Relaxed structures from a DFT study of a free-standing (110) film of 2 cation layers cut from tetragonal (P42/nmc) HfO2; indexed on a 3.6 × 3.6 × 5.2 Å cell, in-plane lattice relaxed, with areas as cut, bare

They can include metastable forms, forms that only their symmetry keeps from distorting, and reference structures, such as a clean host or a free molecule. Many lattices were held, and may come from another functional. Learned potentials proposed many of the starting structures, and made any amorphous part.

A film (4 Hf and 8 O atoms), relaxed in r2SCAN+rVV10 with its symmetry held with the lattice free:
12
Lattice="4.4812 0 0 0 4.4789 0 0 0 18.2" pbc="T T F"
O 2.241 1.94 7.001
O 0 4.18 7.001
Hf 0 1.938 7.753
Hf 2.24 4.178 7.753
O 1.12 0.819 9.1
O 3.361 0.819 9.1
O 1.12 3.058 9.1
O 3.361 3.059 9.1
Hf 2.24 1.938 10.447
Hf 0 4.178 10.447
O 0 1.94 11.199
O 2.241 4.18 11.199
